Relaxed structures: R-3m MgAl2Se4(0001) on Fm-3m Li2O(111)

3 cells of MgAl2Se4(0001) on 4 of Li2O(111), with [1-100] along [10-1]; the film is strained by −3.8% and −3.8% in the plane and +2.5% along its normal. The learned potential PET-MAD placed the film on the substrate, for up to three pairs of terminations. DFT then relaxed up to 6 Å on each side of the interface, with the rest of the substrate held and the rest of the film rigid, and the same atoms of each slab alone.

The interface (12 Al, 56 Li, 6 Mg, 28 O and 24 Se atoms), relaxed in r2SCAN+rVV10:
126
Lattice="6.4555 0 0 -3.2277 5.5906 0 0 0 56" pbc="T T F"
Li 0.002 1.861 6.646
Li 3.23 1.861 6.646
Li -1.612 4.657 6.646
Li 1.616 4.657 6.646
O -1.611 2.794 7.274
O 1.616 2.794 7.274
O -3.225 5.589 7.274
O 0.003 5.589 7.274
Li 1.618 0.932 7.932
Li 4.846 0.932 7.932
Li 0.004 3.727 7.932
Li 3.232 3.727 7.932
Li 1.614 2.793 9.244
Li 4.842 2.793 9.244
Li 0 5.588 9.244
Li 3.228 5.588 9.244
O 1.619 0.931 9.901
O 4.846 0.931 9.901
O 0.005 3.726 9.901
O 3.232 3.726 9.901
Li 0.001 1.862 10.548
Li 3.229 1.862 10.548
Li -1.613 4.657 10.548
Li 1.615 4.657 10.548
Li 1.614 0.932 11.853
Li 4.842 0.932 11.853
Li 0 3.727 11.853
Li 3.228 3.727 11.853
O 0 1.864 12.512
O 3.228 1.864 12.512
O -1.614 4.659 12.512
O 1.614 4.659 12.512
Li 0 0 13.171
Li 3.228 0 13.171
Li -1.614 2.795 13.171
Li 1.614 2.795 13.171
Li 0 1.864 14.488
Li 3.228 1.864 14.488
Li -1.614 4.659 14.488
Li 1.614 4.659 14.488
O 0 0 15.147
O 3.228 0 15.147
O -1.614 2.795 15.147
O 1.614 2.795 15.147
Li 1.614 0.932 15.806
Li 4.842 0.932 15.806
Li 0 3.727 15.806
Li 3.228 3.727 15.806
Li 0 0 17.124
Li 3.228 0 17.124
Li -1.614 2.795 17.124
Li 1.614 2.795 17.124
O 1.614 0.932 17.783
O 4.842 0.932 17.783
O 0 3.727 17.783
O 3.228 3.727 17.783
Li 0 1.864 18.442
Li 3.228 1.864 18.442
Li -1.614 4.659 18.442
Li 1.614 4.659 18.442
Li 1.613 0.931 19.753
Li 4.842 0.932 19.752
Li -0.001 3.727 19.751
Li 3.228 3.728 19.753
O 0 1.866 20.406
O 3.228 1.864 20.41
O -1.613 4.658 20.406
O 1.613 4.658 20.407
Li -0.001 0 21.062
Li 3.228 0 21.063
Li -1.614 2.796 21.065
Li 1.614 2.797 21.064
Li 0.001 1.866 22.38
Li 3.227 1.864 22.384
Li -1.612 4.66 22.381
Li 1.612 4.658 22.383
O 0 0.001 23.023
O 3.227 0.001 23.046
O 1.615 2.796 23.046
O 4.841 2.795 23.046
Li 1.613 0.934 23.662
Li 4.84 0.932 23.66
Li -0.001 3.726 23.679
Li 3.229 3.728 23.66
Se 3.239 1.812 26.472
Se 0.013 3.676 26.502
Se 3.241 5.539 26.487
Al 5.386 1.808 27.613
Al 2.171 3.673 27.615
Al -1.064 5.546 27.615
Se 5.389 1.814 29.888
Se 2.164 3.677 29.889
Se -1.064 5.543 29.89
Mg 3.239 1.814 31.377
Mg 0.011 3.678 31.377
Mg 3.239 5.541 31.377
Se 1.087 1.813 32.861
Se 4.314 3.676 32.861
Se 1.087 5.54 32.861
Al 1.093 1.815 35.138
Al 4.321 3.678 35.138
Al 1.093 5.542 35.138
Se 3.245 1.816 36.259
Se 0.017 3.679 36.259
Se 3.245 5.543 36.259
Se 1.092 1.816 39.667
Se 4.319 3.68 39.667
Se 1.092 5.543 39.667
Al 3.243 1.815 40.787
Al 0.015 3.679 40.787
Al 3.243 5.542 40.787
Se 3.239 1.815 43.066
Se 0.011 3.679 43.066
Se 3.239 5.542 43.066
Mg 1.087 1.814 44.549
Mg 4.315 3.678 44.549
Mg 1.087 5.541 44.549
Se 5.391 1.812 46.029
Se 2.163 3.676 46.029
Se -1.064 5.539 46.029
Al 5.401 1.799 48.305
Al 2.173 3.662 48.305
Al -1.054 5.526 48.305
Se 1.098 1.8 49.428
Se 4.325 3.664 49.428
Se 1.098 5.527 49.428

The strained slab of R-3m MgAl2Se4(0001) alone (12 Al, 6 Mg and 24 Se atoms), relaxed in r2SCAN+rVV10:
42
Lattice="6.4555 0 0 -3.2277 5.5906 0 0 0 36" pbc="T T F"
Se 3.246 1.818 6.536
Se 0.02 3.685 6.538
Se 3.243 5.548 6.537
Al 5.398 1.821 7.662
Al 2.171 3.682 7.664
Al -1.057 5.547 7.664
Se 5.39 1.823 9.939
Se 2.164 3.69 9.941
Se -1.064 5.552 9.939
Mg 3.238 1.825 11.426
Mg 0.01 3.689 11.426
Mg 3.238 5.552 11.426
Se 1.086 1.824 12.911
Se 4.313 3.687 12.911
Se 1.086 5.551 12.911
Al 1.092 1.826 15.188
Al 4.32 3.689 15.188
Al 1.092 5.553 15.188
Se 3.244 1.827 16.309
Se 0.016 3.69 16.309
Se 3.244 5.554 16.309
Se 1.091 1.827 19.717
Se 4.318 3.691 19.717
Se 1.091 5.554 19.717
Al 3.242 1.826 20.837
Al 0.014 3.69 20.837
Al 3.242 5.553 20.837
Se 3.238 1.826 23.116
Se 0.01 3.689 23.116
Se 3.238 5.553 23.116
Mg 1.086 1.825 24.599
Mg 4.314 3.689 24.599
Mg 1.086 5.552 24.599
Se 5.39 1.823 26.079
Se 2.162 3.687 26.079
Se -1.065 5.55 26.079
Al 5.4 1.81 28.355
Al 2.172 3.673 28.355
Al -1.055 5.537 28.355
Se 1.097 1.811 29.478
Se 4.324 3.674 29.478
Se 1.097 5.538 29.478
